Relaxed structures: P-6m2 MoP(0001) on P42/mnm MoO2(100)

3 cells of MoP(0001) on 2 of MoO2(100), with [1-100] along [001]; the film is strained by +1.4% and −3.2% in the plane and +0.7% along its normal. The learned potential PET-MAD placed the film on the substrate, for up to three pairs of terminations. DFT then relaxed up to 6 Å on each side of the interface, with the rest of the substrate held and the rest of the film rigid, and the same atoms of each slab alone.

The interface (22 Mo, 20 O and 12 P atoms), relaxed in r2SCAN+rVV10:
54
Lattice="-5.4114 0 0 -2.7057 -4.912 0 0 0 38.4" pbc="T T F"
O -6.77 -4.74 6.912
O -4.064 -4.74 6.912
Mo -5.415 -4.893 8.252
Mo -2.71 -4.893 8.252
O -4.06 -1.136 9.124
O -1.354 -1.136 9.124
O -5.411 -3.515 9.495
O -2.705 -3.515 9.495
Mo -6.765 -2.469 10.668
Mo -4.059 -2.469 10.668
O -5.412 -1.381 11.671
O -2.707 -1.381 11.671
O -6.764 -3.844 11.993
O -4.058 -3.844 11.993
Mo -2.706 0 13.084
Mo 0 0 13.084
O -4.083 -1.107 14.06
O -1.327 -1.118 14.075
O -5.405 -3.599 14.464
O -2.704 -3.498 14.515
Mo -4.187 -2.421 15.52
Mo -6.641 -2.47 15.566
O -2.718 -1.381 16.407
O -5.404 -1.176 16.428
O -6.723 -3.824 16.995
O -4.091 -3.694 17.011
Mo -2.82 -4.883 18.027
Mo -2.588 -0.05 17.965
O -1.306 -1.507 18.499
O -4.051 -1.268 18.777
Mo -6.726 -4.674 20.236
Mo -4.085 -2.768 20.315
Mo -1.342 -1.07 20.392
P -5.887 -2.83 21.804
P -3.155 -4.401 21.855
P -3.16 -1.219 21.902
Mo -6.754 -4.442 23.464
Mo -4.064 -2.822 23.489
Mo -1.338 -1.181 23.498
P -3.173 -4.45 25.083
P -5.88 -2.811 25.081
P -3.171 -1.181 25.083
Mo -6.751 -4.453 26.678
Mo -4.045 -2.815 26.678
Mo -1.339 -1.178 26.678
P -3.163 -4.452 28.285
P -5.869 -2.815 28.285
P -3.163 -1.177 28.285
Mo -6.751 -4.455 29.875
Mo -4.045 -2.817 29.875
Mo -1.34 -1.18 29.875
P -3.164 -4.454 31.486
P -5.87 -2.817 31.486
P -3.164 -1.179 31.486

The strained slab of P-6m2 MoP(0001) alone (12 Mo and 12 P atoms), relaxed in r2SCAN+rVV10:
24
Lattice="-5.4114 0 0 -2.7057 -4.912 0 0 0 25.6" pbc="T T F"
Mo -6.77 -4.455 7.265
Mo -4.064 -2.818 7.265
Mo -1.358 -1.181 7.264
P -3.205 -4.458 8.673
P -5.911 -2.82 8.673
P -3.205 -1.183 8.672
Mo -6.784 -4.452 10.357
Mo -4.078 -2.815 10.357
Mo -1.373 -1.178 10.357
P -3.201 -4.451 11.946
P -5.906 -2.814 11.946
P -3.201 -1.177 11.946
Mo -6.78 -4.453 13.555
Mo -4.074 -2.816 13.555
Mo -1.369 -1.179 13.555
P -3.193 -4.453 15.162
P -5.899 -2.815 15.162
P -3.193 -1.178 15.162
Mo -6.781 -4.455 16.752
Mo -4.075 -2.818 16.752
Mo -1.369 -1.18 16.752
P -3.193 -4.454 18.363
P -5.899 -2.817 18.363
P -3.193 -1.18 18.363
